Relaxed structures from a DFT study of Bi on Sn's site in free-standing monolayer 1T-SnS2

They can include metastable forms and reference structures, such as a clean host or a free molecule. Learned potentials proposed many of the starting structures, and made any amorphous part.

A slab (BiS72Sn35, charge +2, net moment 1 μB), relaxed in r2SCAN+rVV10:
108
Lattice="21.931 0 0 -10.9655 18.9928 0 0 0 19" pbc="T T F"
S 19.943 1.158 7.693
S 10.973 16.692 7.692
S 7.247 16.847 7.82
S 16.372 1.082 7.898
S 18.148 4.344 7.853
S 12.836 13.545 7.851
S 9.122 13.639 7.897
S 12.757 1.057 8.018
S 2.136 1.234 8.03
S 10.967 4.226 8.038
S 14.58 4.245 7.988
S 9.143 7.385 8.038
S 12.795 7.387 8.03
S 7.293 10.52 8.018
S 10.965 10.504 7.987
S 5.44 13.676 7.978
S 3.598 16.868 7.978
S 9.132 1.048 8.09
S 7.35 4.244 8.065
S -1.799 7.364 8.117
S 5.473 7.385 8.091
S 16.443 7.42 8.054
S -0.012 10.53 8.129
S 3.622 10.516 8.085
S 14.647 10.53 8.053
S -3.652 10.554 8.123
S -1.852 13.718 8.128
S 1.787 13.694 8.072
S -5.488 13.754 8.116
S -0.048 16.873 8.085
S 5.519 1.063 8.157
S 0.095 4.079 8.212
S 3.679 4.248 8.157
S 1.815 7.335 8.161
S -3.706 16.898 8.16
S -7.387 17.037 8.211
Bi 10.925 18.969 9.044
Sn 19.89 3.271 9.161
Sn 12.777 15.59 9.159
Sn 9.078 15.776 9.251
Sn 7.237 18.968 9.251
Sn 16.388 3.172 9.397
Sn 7.281 12.639 9.433
Sn 10.94 12.607 9.396
Sn 5.443 15.805 9.39
Sn 3.62 18.98 9.434
Sn 9.188 3.177 9.537
Sn 12.791 3.167 9.491
Sn 10.975 6.337 9.512
Sn 14.609 6.338 9.499
Sn 7.344 6.369 9.538
Sn 18.245 6.378 9.515
Sn 5.481 9.501 9.535
Sn 9.137 9.495 9.491
Sn 12.793 9.483 9.499
Sn 3.632 12.649 9.515
Sn 14.645 12.613 9.514
Sn 1.804 15.815 9.515
Sn 0.003 18.99 9.534
Sn 7.353 0.019 9.619
Sn 5.606 3.237 9.568
Sn 0 6.318 9.638
Sn 3.692 6.359 9.619
Sn -1.827 9.497 9.596
Sn 1.817 9.49 9.597
Sn 16.445 9.495 9.562
Sn -3.655 12.663 9.596
Sn -0.011 12.656 9.587
Sn -5.494 15.835 9.638
Sn -1.839 15.823 9.597
Sn 3.75 0.148 9.732
Sn 2.002 3.174 9.732
S 9.101 17.916 10.683
S 18.375 2.078 10.753
S 7.335 14.804 10.829
S 10.987 14.875 10.751
S 5.522 17.944 10.829
S 14.669 2.092 10.916
S -1.871 5.141 10.923
S 16.457 5.229 10.927
S 12.756 11.639 10.925
S 9.146 11.658 10.915
S -7.449 14.802 10.922
S 3.679 14.787 10.942
S 7.398 2.146 11.046
S 11.016 2.113 10.995
S 5.557 5.335 11.047
S 9.171 5.295 10.995
S 12.812 5.271 10.968
S -3.665 8.419 11.039
S 14.608 8.435 10.994
S 7.338 8.484 10.995
S 10.97 8.461 10.968
S -5.508 11.611 11.038
S 1.834 11.612 11.037
S 5.495 11.631 10.967
S 0.007 14.776 11.036
S 1.854 17.937 10.966
S 1.826 5.262 11.127
S -0.014 8.423 11.081
S 3.666 8.458 11.057
S -1.836 11.603 11.065
S -3.678 14.77 11.08
S -5.496 17.944 11.127
S -1.808 17.939 11.056
S 3.909 2.257 11.153
S 0.609 1.56 11.307
S -9.31 18.744 11.308

A slab (BiS72Sn35, charge +2, net moment 1 μB), relaxed in r2SCAN+rVV10:
108
Lattice="21.931 0 0 -10.9655 18.9928 0 0 0 19" pbc="T T F"
S 1.864 1.074 7.998
S 5.49 1.069 8.022
S 9.142 1.079 8.037
S 12.795 1.08 8.045
S 16.442 1.069 8.038
S 20.062 1.074 8.007
S -0.002 4.202 8.021
S 3.673 4.219 8.019
S 18.256 4.218 8.032
S -1.843 7.37 7.998
S 1.841 7.372 7.994
S 5.508 7.379 8.039
S 16.423 7.376 8.048
S -3.68 10.539 7.991
S 0 10.544 7.962
S 3.68 10.542 7.99
S -5.506 13.713 8.008
S -1.836 13.721 7.965
S 1.838 13.723 7.968
S 5.507 13.716 8.016
S 12.781 13.702 8.046
S 10.964 16.834 8.014
S -7.328 16.887 8.032
S -3.664 16.899 8
S 0.002 16.907 7.989
S 3.667 16.901 8.012
S 7.327 16.889 8.044
S 7.321 4.227 8.061
S 10.968 4.232 8.089
S 14.613 4.227 8.074
S 9.149 7.386 8.093
S 12.785 7.385 8.098
S 7.334 10.542 8.054
S 10.966 10.544 8.086
S 14.598 10.539 8.055
S 9.149 13.704 8.05
Sn -1.827 9.505 9.438
Sn 1.828 9.505 9.436
Sn -3.647 12.658 9.442
Sn 0.001 12.662 9.421
Sn 3.648 12.658 9.447
Sn -1.819 15.824 9.439
Sn 1.82 15.824 9.445
Bi 0.001 0 9.503
Sn 3.705 0.001 9.493
Sn 7.33 0 9.49
Sn 10.966 0 9.494
Sn 14.602 0 9.504
Sn 18.227 0 9.509
Sn -1.852 3.208 9.496
Sn 1.853 3.208 9.487
Sn 5.498 3.174 9.517
Sn 9.145 3.17 9.545
Sn 16.433 3.174 9.534
Sn -3.664 6.347 9.497
Sn 0.001 6.348 9.455
Sn 3.665 6.347 9.487
Sn 7.318 6.335 9.547
Sn -5.483 9.497 9.503
Sn 5.483 9.496 9.499
Sn -7.3 12.646 9.509
Sn 7.301 12.646 9.514
Sn 10.966 12.645 9.55
Sn -9.113 15.785 9.51
Sn -5.467 15.82 9.466
Sn 5.468 15.819 9.48
Sn 9.113 15.785 9.517
Sn 12.785 3.169 9.553
Sn 10.965 6.331 9.574
Sn 14.613 6.335 9.559
Sn 9.138 9.488 9.564
Sn 12.793 9.488 9.567
S 0.001 8.45 10.917
S 3.633 8.452 10.946
S -1.818 11.611 10.903
S 1.817 11.609 10.904
S -3.645 14.768 10.924
S -0.001 14.762 10.904
S 3.643 14.766 10.933
S -1.826 17.914 10.946
S 3.642 2.104 10.956
S 7.302 2.092 10.982
S 10.963 2.085 11.001
S 14.627 2.093 10.995
S 18.293 2.105 10.971
S 0.003 2.161 10.992
S -1.815 5.292 10.959
S 1.819 5.291 10.953
S 5.461 5.277 10.981
S 9.127 5.269 11.025
S 12.8 5.269 11.032
S 16.471 5.279 10.995
S 7.286 8.45 11.007
S 10.965 8.447 11.038
S -3.631 8.455 10.951
S 14.645 8.452 11.013
S -5.456 11.618 10.957
S 5.457 11.614 10.959
S 9.125 11.621 11.007
S 12.808 11.623 11.007
S -7.289 14.776 10.972
S 7.291 14.773 10.981
S 10.968 14.791 10.983
S -9.095 17.92 10.998
S -5.473 17.925 10.96
S 1.823 17.914 10.953
S 5.473 17.924 10.975
S 9.101 17.919 11.006

A slab (BiS72Sn35, net moment 1 μB), relaxed in r2SCAN+rVV10:
108
Lattice="21.931 0 0 -10.9655 18.9928 0 0 0 19" pbc="T T F"
S 1.943 1.12 7.995
S 5.506 1.058 8.046
S 9.142 1.056 8.039
S 12.783 1.055 8.03
S 16.424 1.058 8.025
S 19.995 1.119 7.983
S 0.003 4.232 8.033
S 3.671 4.239 8.044
S 7.313 4.222 8.042
S 10.963 4.221 8.033
S 14.615 4.224 8.028
S 18.263 4.241 8.028
S -1.826 7.396 8.034
S 1.83 7.394 8.039
S 5.487 7.391 8.04
S 9.136 7.385 8.036
S 12.791 7.387 8.031
S 16.444 7.394 8.031
S 7.307 10.543 8.036
S 10.965 10.547 8.036
S 14.624 10.547 8.037
S -3.653 10.554 8.04
S 0 10.555 8.042
S 3.654 10.551 8.039
S -5.477 13.713 8.042
S -1.826 13.716 8.043
S 1.824 13.714 8.039
S 5.476 13.709 8.031
S 9.13 13.693 8.034
S 12.804 13.696 8.04
S 10.968 16.753 7.989
S -7.3 16.878 8.042
S -3.649 16.88 8.043
S -0.002 16.881 8.038
S 3.645 16.878 8.029
S 7.302 16.875 8.025
Bi 0 -0.001 9.499
Sn 3.689 0 9.511
Sn 7.326 0 9.511
Sn 10.965 0 9.503
Sn 14.605 0 9.493
Sn 18.242 0 9.49
Sn -1.845 3.195 9.494
Sn 1.845 3.195 9.506
Sn 5.491 3.17 9.515
Sn 9.141 3.167 9.506
Sn 12.79 3.167 9.497
Sn 16.44 3.17 9.495
Sn -3.662 6.344 9.497
Sn 0 6.341 9.5
Sn 3.663 6.344 9.509
Sn 7.313 6.333 9.508
Sn 10.966 6.331 9.499
Sn 14.618 6.332 9.497
Sn -5.483 9.496 9.503
Sn -1.827 9.5 9.506
Sn 1.828 9.5 9.507
Sn 5.483 9.496 9.506
Sn 9.138 9.493 9.504
Sn 12.793 9.493 9.502
Sn -7.303 12.648 9.507
Sn 7.303 12.649 9.5
Sn -3.652 12.66 9.509
Sn 0 12.662 9.509
Sn 3.652 12.66 9.503
Sn 10.965 12.652 9.507
Sn -9.121 15.797 9.506
Sn -5.475 15.823 9.508
Sn -1.825 15.826 9.508
Sn 1.825 15.826 9.501
Sn 5.474 15.822 9.491
Sn 9.121 15.797 9.496
S 3.662 2.117 10.978
S 7.32 2.114 10.978
S 10.968 2.112 10.968
S 14.615 2.113 10.961
S 18.265 2.114 10.959
S -0.004 2.238 11.011
S -1.838 5.295 10.964
S 1.835 5.297 10.972
S 5.489 5.282 10.977
S 9.142 5.278 10.97
S 12.793 5.276 10.963
S 16.443 5.278 10.962
S -3.658 8.445 10.969
S 0 8.445 10.972
S 3.658 8.449 10.975
S 7.312 8.442 10.972
S 10.966 8.438 10.967
S 14.62 8.438 10.967
S -5.479 11.599 10.974
S -1.826 11.606 10.976
S 1.828 11.608 10.974
S 5.479 11.603 10.971
S 9.136 11.599 10.97
S 12.793 11.597 10.972
S -7.298 14.753 10.975
S -3.651 14.77 10.976
S 0.002 14.773 10.974
S 3.653 14.772 10.966
S 7.296 14.756 10.962
S 10.963 14.762 10.97
S -9.031 17.874 11.017
S -5.46 17.935 10.978
S -1.818 17.937 10.975
S 1.824 17.938 10.967
S 5.461 17.936 10.957
S 9.024 17.874 11.005

A slab (BiS72Sn35, charge +1), relaxed in r2SCAN+rVV10:
108
Lattice="21.931 0 0 -10.9655 18.9928 0 0 0 19" pbc="T T F"
S 1.869 1.077 8.01
S 5.488 1.061 8.034
S 9.137 1.062 8.032
S 12.789 1.062 8.024
S 16.442 1.062 8.014
S 20.068 1.077 8
S 0.003 4.208 8.036
S 3.665 4.22 8.028
S 7.314 4.222 8.039
S 10.963 4.224 8.038
S 14.614 4.224 8.028
S 18.268 4.223 8.016
S -1.83 7.378 8.018
S 1.832 7.376 8.021
S 5.49 7.382 8.028
S 9.141 7.383 8.039
S 12.789 7.385 8.036
S 16.441 7.386 8.024
S -0.001 10.547 8.005
S 3.661 10.547 8.011
S 7.316 10.546 8.025
S 10.966 10.546 8.034
S 14.615 10.549 8.029
S -3.662 10.55 8.015
S -5.493 13.721 8.029
S -1.833 13.721 8.01
S 1.83 13.719 8.004
S 5.492 13.718 8.016
S 9.143 13.708 8.021
S 12.791 13.71 8.028
S 10.969 16.838 8.006
S -7.32 16.889 8.048
S -3.664 16.89 8.031
S -0.003 16.889 8.016
S 3.66 16.889 8.015
S 7.322 16.888 8.031
Bi 0 0 9.5
Sn 3.708 0 9.511
Sn 7.33 0 9.503
Sn 10.965 0 9.491
Sn 14.601 0 9.486
Sn 18.222 0 9.489
Sn -1.855 3.212 9.492
Sn 1.854 3.212 9.503
Sn 5.499 3.175 9.505
Sn 9.144 3.169 9.507
Sn 12.787 3.169 9.499
Sn 16.432 3.175 9.488
Sn -3.665 6.348 9.487
Sn 0 6.35 9.489
Sn 3.665 6.347 9.495
Sn 7.316 6.334 9.506
Sn 10.966 6.331 9.51
Sn 14.615 6.334 9.499
Sn -5.483 9.496 9.49
Sn -1.828 9.503 9.476
Sn 1.828 9.503 9.476
Sn 5.483 9.496 9.489
Sn 9.138 9.49 9.503
Sn 12.793 9.49 9.504
Sn -7.301 12.645 9.498
Sn 7.301 12.645 9.489
Sn 10.966 12.643 9.498
Sn -3.65 12.658 9.482
Sn 0 12.662 9.469
Sn 3.65 12.658 9.473
Sn -9.111 15.781 9.506
Sn -5.466 15.818 9.503
Sn -1.822 15.824 9.483
Sn 1.822 15.824 9.475
Sn 5.466 15.818 9.484
Sn 9.111 15.781 9.495
S 18.283 2.105 10.949
S 0 8.449 10.948
S -1.823 11.608 10.943
S 1.825 11.609 10.939
S 0.002 14.767 10.943
S 3.649 14.769 10.945
S 3.646 2.108 10.965
S 7.308 2.105 10.971
S 10.968 2.104 10.967
S 14.626 2.103 10.957
S -0.003 2.156 10.993
S -1.826 5.286 10.963
S 1.824 5.289 10.969
S 5.475 5.278 10.968
S 9.136 5.275 10.976
S 12.798 5.273 10.97
S 16.456 5.274 10.957
S -3.65 8.446 10.953
S 3.65 8.449 10.954
S 7.305 8.446 10.966
S 10.966 8.445 10.973
S 14.626 8.443 10.965
S -5.474 11.606 10.959
S 5.474 11.609 10.951
S 9.133 11.614 10.963
S 12.796 11.612 10.966
S -7.3 14.767 10.976
S -3.647 14.767 10.957
S 7.298 14.769 10.962
S 10.962 14.781 10.959
S -9.102 17.915 11
S -5.474 17.93 10.979
S -1.822 17.93 10.961
S 1.827 17.93 10.952
S 5.475 17.93 10.959
S 9.096 17.916 10.989

A slab (BiS72Sn35, charge +1, net moment 2 μB), relaxed in r2SCAN+rVV10:
108
Lattice="21.931 0 0 -10.9655 18.9928 0 0 0 19" pbc="T T F"
S 1.915 1.1 7.946
S 9.157 1.048 7.974
S 12.805 1.048 8.012
S 5.504 1.051 7.965
S 19.977 1.103 7.998
S -0.016 4.22 7.982
S 3.667 4.239 7.956
S 7.319 4.225 7.96
S 10.978 4.22 7.983
S 14.628 4.218 8.016
S 18.254 4.229 8.015
S -1.838 7.391 7.987
S 1.826 7.4 7.969
S 5.491 7.408 7.969
S 9.144 7.4 7.986
S 12.799 7.393 8.003
S 16.441 7.391 8.002
S 14.618 10.549 8.012
S -3.66 10.552 7.997
S -0.001 10.56 7.993
S 3.657 10.567 8.001
S 7.314 10.567 8.017
S 10.967 10.563 8.029
S -5.487 13.709 8.004
S -1.824 13.714 7.999
S 1.83 13.719 8.019
S 5.485 13.723 8.048
S 12.789 13.697 8.037
S 10.948 16.741 8.01
S -7.319 16.865 8.004
S -3.647 16.873 7.984
S 0.011 16.874 8.005
S 3.661 16.879 8.045
S 16.438 1.051 8.052
S 9.133 13.709 8.065
S 7.308 16.877 8.078
Sn 3.694 0.005 9.439
Sn 7.327 0.004 9.435
Sn 1.852 3.195 9.423
Sn 5.494 3.171 9.427
Sn 9.14 3.167 9.432
Sn 0.001 6.341 9.43
Sn 3.668 6.343 9.423
Sn 7.312 6.331 9.432
Sn 10.965 6.33 9.446
Bi 0.001 0 9.509
Sn 10.966 0 9.464
Sn -1.846 3.197 9.481
Sn 12.79 3.165 9.469
Sn 16.439 3.169 9.513
Sn -3.665 6.347 9.469
Sn 14.619 6.334 9.478
Sn -5.482 9.497 9.472
Sn -1.83 9.5 9.455
Sn 1.83 9.5 9.455
Sn 5.483 9.497 9.462
Sn 9.136 9.493 9.478
Sn 12.795 9.494 9.487
Sn -7.3 12.647 9.488
Sn -3.653 12.659 9.463
Sn 0.001 12.663 9.481
Sn 3.653 12.662 9.495
Sn 7.298 12.65 9.521
Sn 10.964 12.653 9.532
Sn -9.118 15.796 9.509
Sn -5.473 15.824 9.452
Sn -1.823 15.828 9.465
Sn 1.826 15.826 9.497
Sn 5.471 15.821 9.529
Sn 3.639 18.988 9.513
Sn 9.113 15.798 9.562
Sn 7.272 18.987 9.55
S 3.668 2.123 10.9
S 7.314 2.117 10.898
S 10.953 2.118 10.925
S -1.825 5.308 10.933
S 1.839 5.296 10.9
S 5.486 5.277 10.894
S 9.136 5.275 10.908
S 12.785 5.279 10.934
S -3.651 8.449 10.935
S 0.002 8.439 10.916
S 3.654 8.432 10.916
S 7.307 8.426 10.926
S 10.964 8.43 10.94
S 14.625 8.441 10.945
S -5.47 11.6 10.945
S -1.829 11.603 10.933
S 1.822 11.595 10.942
S -3.652 14.772 10.93
S -0.01 14.772 10.947
S -5.458 17.941 10.916
S -1.832 17.943 10.925
S 14.603 2.12 10.965
S 18.277 2.132 10.979
S 0.019 2.267 10.989
S 16.447 5.29 10.951
S 5.469 11.582 10.963
S 9.134 11.585 10.977
S 12.805 11.595 10.967
S 7.288 14.744 11.007
S -7.28 14.757 10.956
S 3.639 14.763 10.976
S 10.98 14.764 10.998
S -8.999 17.884 11.004
S 1.803 17.941 10.961
S 5.449 17.936 11
S 9.038 17.884 11.054

A slab (BiS72Sn35, charge +2, net moment 1 μB), relaxed in HSE06:
108
Lattice="21.9573 0 0 -10.9787 19.0156 0 0 0 19" pbc="T T F"
S 19.989 1.157 7.687
S 10.998 16.732 7.689
S 18.17 4.354 7.823
S 12.857 13.559 7.825
S 7.267 16.872 7.787
S 16.396 1.087 7.862
S 5.449 13.691 7.941
S 9.141 13.656 7.862
S 3.602 16.889 7.942
S 12.766 1.059 7.997
S 10.969 4.227 8.034
S 14.591 4.25 7.96
S 9.146 7.385 8.032
S 12.805 7.392 8.007
S 16.464 7.43 8.028
S 7.301 10.526 7.995
S 10.978 10.511 7.959
S 14.666 10.544 8.029
S 1.788 13.71 8.046
S 9.133 1.05 8.104
S 2.142 1.235 8.061
S 7.348 4.241 8.09
S -1.794 7.372 8.107
S 5.476 7.384 8.101
S -0.008 10.541 8.116
S 3.626 10.521 8.07
S -3.652 10.569 8.106
S -1.854 13.739 8.118
S -5.491 13.776 8.11
S -0.054 16.896 8.073
S 5.517 1.064 8.198
S 0.103 4.072 8.239
S 3.681 4.244 8.196
S 1.819 7.334 8.173
S -3.717 16.923 8.177
S -7.399 17.068 8.242
Bi 10.943 18.997 9.04
Sn 19.904 3.286 9.127
Sn 12.798 15.594 9.13
Sn 9.097 15.794 9.202
Sn 7.248 18.996 9.201
Sn 16.404 3.179 9.35
Sn 5.454 15.825 9.333
Sn 10.955 12.617 9.35
Sn 7.293 12.655 9.382
Sn 3.627 19.003 9.383
Sn 9.198 3.179 9.538
Sn 12.805 3.17 9.457
Sn 10.988 6.343 9.485
Sn 14.625 6.346 9.456
Sn -3.691 6.392 9.481
Sn 7.352 6.376 9.536
Sn 5.489 9.513 9.508
Sn 9.148 9.504 9.455
Sn 12.809 9.492 9.456
Sn 16.466 9.507 9.524
Sn -7.288 12.622 9.483
Sn 3.639 12.665 9.469
Sn 1.809 15.834 9.471
Sn 0.005 19.012 9.512
Sn 7.363 0.017 9.631
Sn 5.613 3.24 9.595
Sn -0.003 6.328 9.633
Sn 3.697 6.367 9.627
Sn -1.828 9.51 9.567
Sn 1.821 9.502 9.576
Sn -3.657 12.677 9.569
Sn -0.008 12.672 9.553
Sn -5.499 15.848 9.637
Sn -1.839 15.841 9.58
Sn 3.758 0.15 9.767
Sn 2.01 3.178 9.765
S 9.118 17.941 10.633
S 18.391 2.086 10.694
S 11.002 14.883 10.695
S 7.347 14.824 10.758
S 5.534 17.966 10.758
S 14.69 2.093 10.855
S -1.891 5.159 10.882
S 16.474 5.235 10.867
S 12.832 5.277 10.917
S 14.625 8.443 10.936
S 10.986 8.474 10.916
S 12.77 11.649 10.868
S 5.506 11.654 10.908
S 9.158 11.674 10.854
S -7.456 14.798 10.886
S 3.691 14.807 10.875
S 1.868 17.957 10.91
S 7.416 2.146 11.046
S 11.04 2.114 10.96
S 5.567 5.35 11.044
S 9.19 5.306 10.97
S -3.674 8.433 10.989
S -0.017 8.442 11.046
S 3.672 8.48 11.027
S 7.351 8.504 10.958
S -5.512 11.616 10.991
S -1.834 11.617 11.019
S 1.842 11.633 10.987
S -3.676 14.779 11.05
S 0.018 14.793 10.988
S -1.798 17.955 11.031
S 1.822 5.279 11.122
S -5.495 17.954 11.126
S 3.918 2.262 11.171
S 0.63 1.56 11.313
S -9.31 18.776 11.312

A slab (BiS72Sn35, charge -1), relaxed in r2SCAN+rVV10:
108
Lattice="21.931 0 0 -10.9655 18.9928 0 0 0 19" pbc="T T F"
S 12.779 1.065 8.047
S 16.409 1.062 8.047
S 2.009 1.161 7.977
S 19.925 1.161 7.971
S 0.002 4.246 8.03
S -1.83 7.401 8.033
S 1.832 7.4 8.036
S -3.657 10.549 8.032
S 3.658 10.547 8.032
S 7.31 10.534 8.05
S 14.621 10.535 8.05
S 0 10.554 8.026
S -5.47 13.706 8.025
S -1.824 13.714 8.022
S 1.823 13.713 8.019
S 5.471 13.705 8.02
S 9.123 13.679 8.045
S 12.81 13.68 8.048
S 10.967 16.677 7.969
S -7.289 16.872 8.022
S -3.64 16.88 8.026
S -0.001 16.887 8.026
S 3.64 16.878 8.019
S 7.29 16.872 8.015
S 5.523 1.062 8.057
S 9.15 1.065 8.052
S 7.319 4.227 8.071
S 10.965 4.225 8.07
S 14.612 4.227 8.064
S 3.68 4.254 8.061
S 18.253 4.255 8.054
S 5.496 7.392 8.058
S 9.14 7.383 8.072
S 12.79 7.384 8.069
S 16.436 7.394 8.054
S 10.966 10.54 8.062
Bi 0.001 0 9.493
Sn 3.672 0 9.506
Sn 7.324 0 9.511
Sn 10.966 0 9.508
Sn 14.608 0 9.502
Sn 18.261 0 9.497
Sn -1.835 3.178 9.506
Sn 1.836 3.179 9.511
Sn 5.483 3.166 9.535
Sn 9.139 3.167 9.536
Sn 12.794 3.166 9.531
Sn 16.449 3.166 9.526
Sn -3.661 6.342 9.514
Sn 0 6.331 9.497
Sn 3.662 6.342 9.519
Sn 7.311 6.331 9.539
Sn 10.966 6.331 9.54
Sn 14.621 6.331 9.534
Sn -5.483 9.497 9.513
Sn -1.827 9.497 9.494
Sn 1.827 9.497 9.495
Sn 5.483 9.497 9.514
Sn 9.139 9.497 9.532
Sn 12.793 9.497 9.531
Sn -7.304 12.651 9.506
Sn -3.654 12.662 9.489
Sn 0 12.662 9.486
Sn 3.655 12.662 9.486
Sn 7.304 12.651 9.503
Sn 10.966 12.662 9.522
Sn -9.129 15.814 9.499
Sn -5.482 15.827 9.486
Sn -1.827 15.827 9.487
Sn 1.828 15.827 9.483
Sn 5.483 15.827 9.479
Sn 9.13 15.814 9.496
S 3.649 14.769 10.949
S 3.673 2.119 10.992
S 7.325 2.113 10.996
S 10.968 2.105 10.992
S 14.609 2.112 10.988
S 18.257 2.118 10.984
S -0.001 2.307 11.031
S -1.843 5.308 10.967
S 1.842 5.309 10.97
S 5.494 5.285 11
S 9.143 5.278 11.004
S 12.791 5.277 11.001
S 16.438 5.284 10.993
S 7.309 8.446 10.995
S 10.966 8.44 11
S 14.623 8.444 10.993
S -3.656 8.456 10.974
S 0 8.451 10.962
S 3.656 8.458 10.977
S -5.471 11.602 10.97
S -1.825 11.61 10.956
S 1.826 11.611 10.955
S 5.472 11.603 10.968
S 9.135 11.596 10.987
S 12.795 11.596 10.988
S -7.289 14.743 10.958
S 7.289 14.744 10.953
S -3.647 14.769 10.954
S 0.001 14.771 10.951
S 10.965 14.752 10.98
S -8.966 17.836 11.026
S 8.963 17.836 11.022
S -5.446 17.932 10.962
S -1.814 17.93 10.969
S 1.817 17.929 10.964
S 5.447 17.932 10.953

A slab (BiS72Sn35, charge -1), relaxed in HSE06:
108
Lattice="21.9573 0 0 -10.9787 19.0156 0 0 0 19" pbc="T T F"
S 2.016 1.159 7.988
S 19.943 1.16 7.984
S 0.001 4.25 8.026
S -1.832 7.413 8.029
S 1.834 7.412 8.031
S 16.456 7.405 8.049
S -3.661 10.568 8.04
S 0 10.573 8.033
S 3.662 10.567 8.04
S -5.477 13.725 8.049
S -1.826 13.734 8.045
S 1.826 13.733 8.043
S 5.478 13.724 8.044
S 10.982 16.692 7.993
S -7.295 16.889 8.046
S 3.644 16.897 8.048
S 7.297 16.888 8.04
S 5.532 1.057 8.07
S 9.162 1.059 8.067
S 12.795 1.059 8.065
S 16.426 1.058 8.065
S 7.328 4.228 8.069
S 10.978 4.226 8.07
S 14.63 4.229 8.065
S 3.685 4.257 8.059
S 18.274 4.257 8.055
S 5.502 7.404 8.053
S 9.151 7.395 8.067
S 12.806 7.396 8.065
S 7.319 10.553 8.057
S 10.979 10.559 8.07
S 14.639 10.555 8.058
S 9.134 13.697 8.069
S 12.826 13.698 8.071
S -3.643 16.897 8.053
S -0.001 16.904 8.054
Sn 3.677 0 9.508
Sn 7.333 0 9.516
Sn 10.979 0 9.515
Sn 14.626 0 9.51
Sn 18.283 0 9.502
Sn -1.836 3.182 9.494
Sn 1.837 3.184 9.497
Sn 5.489 3.17 9.522
Sn 9.15 3.17 9.524
Sn 12.809 3.17 9.521
Sn 16.469 3.17 9.516
Sn 0 6.339 9.474
Sn 7.32 6.339 9.517
Sn 10.979 6.339 9.518
Sn 14.638 6.339 9.513
Sn -3.665 6.35 9.492
Sn 3.666 6.35 9.497
Sn -5.489 9.508 9.499
Sn -1.829 9.508 9.48
Sn 1.829 9.509 9.481
Sn 5.489 9.509 9.5
Sn 9.15 9.508 9.519
Sn 12.808 9.508 9.519
Sn -7.312 12.666 9.511
Sn -3.658 12.677 9.493
Sn 0.001 12.677 9.49
Sn 3.659 12.677 9.491
Sn 7.313 12.666 9.508
Sn 10.979 12.677 9.528
Sn -9.139 15.831 9.511
Sn -5.488 15.846 9.499
Sn -1.829 15.845 9.501
Sn 1.83 15.845 9.497
Sn 5.49 15.846 9.492
Sn 9.14 15.832 9.507
Bi -10.976 19.013 9.492
S -1.846 5.32 10.932
S 1.845 5.321 10.934
S -3.659 8.463 10.942
S 0 8.458 10.929
S 3.66 8.465 10.944
S -1.827 11.618 10.939
S 1.829 11.619 10.938
S -3.652 14.783 10.95
S 0.001 14.785 10.948
S 3.654 14.784 10.945
S 7.297 14.756 10.949
S 5.453 17.956 10.948
S 3.679 2.128 10.969
S 7.334 2.122 10.973
S 10.98 2.115 10.971
S 14.625 2.121 10.969
S 18.278 2.127 10.965
S 0 2.325 11.006
S 5.501 5.295 10.964
S 9.153 5.287 10.969
S 12.806 5.287 10.967
S 16.457 5.294 10.959
S 10.979 8.446 10.968
S 7.317 8.452 10.962
S 14.641 8.451 10.961
S -5.477 11.609 10.953
S 5.478 11.611 10.951
S 9.146 11.603 10.971
S 12.812 11.603 10.972
S -7.297 14.757 10.954
S 10.978 14.766 10.975
S -8.972 17.858 11.016
S 8.97 17.855 11.012
S -5.451 17.956 10.955
S -1.817 17.954 10.963
S 1.819 17.954 10.96
